Relaxed point defects in F2LiAgSr2Se2 (P-4m2)

Each is one defect in a periodic cell, named by the atoms that it adds and removes. Nearby atoms may have rearranged, and its site needn't be the most stable one. Unless it was free, the lattice is the bulk crystal's, which may come from another functional.

O in place of one F atom (Ag8F15Li8OSe16Sr16, charge +1), loosely relaxed in r2SCAN:
64
Lattice="-8.2921 -8.2921 0 8.2921 -8.2921 0 0 -8.2921 9.161" pbc="T T T"
F -2.087 -10.357 0.04
F 2.086 -10.357 0.04
F -4.084 -8.316 0.048
F 0.001 -8.325 0.014
F 4.089 -8.316 0.046
F -6.096 -6.188 0.01
F -2.056 -6.23 0.015
F 2.056 -6.23 0.015
F 6.097 -6.187 0.01
F 0.001 -4.185 0.031
F -4.069 -4.122 0.036
F 4.071 -4.122 0.037
F -2.006 -2.047 0.027
F 2.006 -2.047 0.03
Sr -0.002 -14.505 1.239
Sr -4.155 -10.368 1.424
Sr -0.001 -10.386 1.411
Sr 4.153 -10.368 1.423
Sr -0.002 -6.272 1.398
Sr -4.115 -6.23 1.41
Sr 4.112 -6.23 1.408
Sr -0.002 -2.196 1.46
Se -2.012 -16.624 2.832
Se 2.013 -16.624 2.836
Se -2.054 -12.463 2.871
Se 2.058 -12.462 2.873
Se -6.233 -12.515 2.967
Se 6.228 -12.508 2.963
Se -2.048 -8.308 2.963
Se 2.046 -8.305 2.963
Ag -0.003 -20.559 4.521
Li -2.021 -14.535 4.543
Li 2.022 -14.535 4.544
Ag -4.205 -8.314 4.541
Ag 4.205 -8.313 4.534
Ag -0.002 -16.667 4.619
Li -6.099 -14.571 4.593
Li 6.101 -14.569 4.591
Ag -4.081 -12.45 4.584
Ag 0.001 -12.44 4.585
Ag 4.082 -12.448 4.59
Li -6.186 -10.377 4.604
Li -2.05 -10.387 4.586
Li 2.049 -10.386 4.587
Li 6.184 -10.375 4.602
Ag -0.001 -8.19 4.713
Se -0.001 -18.743 6.327
Se -4.101 -14.536 6.263
Se 0.003 -14.543 6.256
Se 4.106 -14.535 6.265
Se -4.164 -10.378 6.266
Se 0.001 -10.368 6.272
Se 4.165 -10.372 6.266
Se 0.006 -6.283 6.587
Sr -6.054 -16.615 7.749
Sr 6.056 -16.616 7.744
Sr -2.154 -20.697 7.841
Sr 2.155 -20.698 7.842
Sr -2.051 -16.585 7.79
Sr 2.051 -16.585 7.791
Sr -2.044 -12.452 7.776
Sr 2.045 -12.451 7.776
O -0.001 -7.411 8.076
F 0.002 -20.713 9.133

O in place of one F atom (Ag16F31Li16OSe32Sr32, charge -1), relaxed in r2SCAN:
128
Lattice="8.2921 8.2921 -9.161 8.2921 -8.2921 -9.161 -8.2921 8.2921 -9.161" pbc="T T T"
Se 6.182 8.291 -24.56
Li 6.217 6.218 -22.917
Ag 4.129 8.292 -22.879
Li 6.217 10.365 -22.917
Se 4.141 6.216 -21.203
Se 8.293 6.218 -21.215
Se 4.14 10.368 -21.203
Sr 2.079 4.149 -19.705
Sr 6.221 4.147 -19.708
Sr 10.364 4.147 -19.708
Sr 2.071 8.292 -19.7
Sr 6.222 8.291 -19.709
Sr 2.079 12.434 -19.704
F 4.157 -0.001 -18.296
F 12.428 -0.001 -18.296
F 2.138 2.137 -18.324
F 6.227 2.076 -18.327
F 10.359 2.076 -18.327
F 8.293 4.149 -18.32
F 4.166 4.165 -18.321
F 2.078 6.225 -18.321
F 6.227 6.225 -18.324
F 0.001 8.291 -18.317
F 4.151 8.291 -18.322
F 2.077 10.357 -18.321
Sr 0 1.967 -17.035
Sr 0 14.616 -17.035
Sr 4.15 2.078 -16.937
Sr 8.292 2.07 -16.941
Sr 12.434 2.078 -16.937
Sr 0 6.198 -16.941
Sr 4.149 6.22 -16.934
Sr 8.293 6.22 -16.932
Sr 0.001 10.384 -16.941
Sr 4.149 10.363 -16.934
Se 2.11 -0.001 -15.399
Se 6.224 0 -15.436
Se 10.36 -0.001 -15.436
Se 6.217 4.141 -15.446
Se 10.368 4.141 -15.446
Se -2.078 4.15 -15.435
Se 2.078 4.15 -15.435
Se -2.074 8.291 -15.44
Se 2.074 8.291 -15.44
Se 6.22 8.291 -15.433
Se -2.077 12.432 -15.435
Se 2.078 12.432 -15.434
Ag 8.292 -4.127 -13.759
Li 2.076 -2.074 -13.756
Ag 0 0 -13.76
Li 2.075 2.073 -13.756
Ag 0 4.146 -13.75
Ag 8.292 4.127 -13.761
Ag 0 12.438 -13.751
Li 6.22 -2.073 -13.743
Li 10.365 -2.073 -13.743
Ag 4.163 0.001 -13.719
Ag 8.292 0.001 -13.739
Li 6.219 2.073 -13.743
Li 10.365 2.073 -13.743
Ag -4.14 4.151 -13.739
Ag 4.14 4.151 -13.74
Li -2.078 6.214 -13.744
Li 2.078 6.214 -13.744
Li 6.219 6.216 -13.729
Li 10.366 6.216 -13.729
Ag -4.146 8.292 -13.726
Ag 0 8.292 -13.742
Ag 4.146 8.292 -13.726
Li -2.078 10.369 -13.743
Li 2.078 10.369 -13.743
Ag -4.14 12.433 -13.739
Ag 4.14 12.433 -13.74
Se 8.292 -2.067 -12.052
Se 0 2.072 -12.053
Se 8.292 2.067 -12.052
Se -4.141 6.214 -12.053
Se 0 6.22 -12.052
Se 4.141 6.214 -12.053
Se 8.292 6.18 -12.089
Se -4.14 10.369 -12.053
Se 0 10.363 -12.052
Se 4.141 10.369 -12.054
Se 4.153 -2.076 -12.044
Se 4.152 2.076 -12.042
Sr 6.214 -4.143 -10.544
Sr 2.072 -0.001 -10.549
Sr 6.222 -0.001 -10.54
Sr -2.071 4.143 -10.546
Sr 2.072 4.143 -10.547
Sr 6.214 4.142 -10.543
Sr -2.092 8.291 -10.54
Sr 2.093 8.291 -10.54
Sr -6.325 8.291 -10.446
Sr 6.325 8.291 -10.446
F 6.154 -6.155 -9.163
F 4.127 -4.127 -9.16
F 8.292 -4.136 -9.186
F 2.067 -2.067 -9.163
F 6.216 -2.067 -9.16
F 0.001 -0.001 -9.16
F 4.142 -0.001 -9.161
F -2.065 2.065 -9.162
F 2.067 2.065 -9.163
F 6.216 2.065 -9.16
F -4.126 4.126 -9.16
F 0.001 4.141 -9.159
F 4.127 4.125 -9.16
F 8.292 4.135 -9.185
F -6.154 6.154 -9.162
F -2.066 6.214 -9.166
F 2.067 6.214 -9.166
F 6.155 6.154 -9.162
F 0.001 8.291 -9.165
Sr 4.144 -2.072 -7.773
Sr 0.001 2.07 -7.771
Sr 4.144 2.07 -7.773
Sr -4.141 6.212 -7.776
Sr 0.001 6.22 -7.78
Sr 4.142 6.212 -7.776
Se 2.073 -0.001 -6.272
Se 2.076 4.15 -6.285
Se -2.075 4.15 -6.285
Ag 0 0 -4.553
Li -2.073 2.075 -4.568
Li 2.074 2.075 -4.568
Se 0 2.111 -2.928
O 0 -0.001 0.001
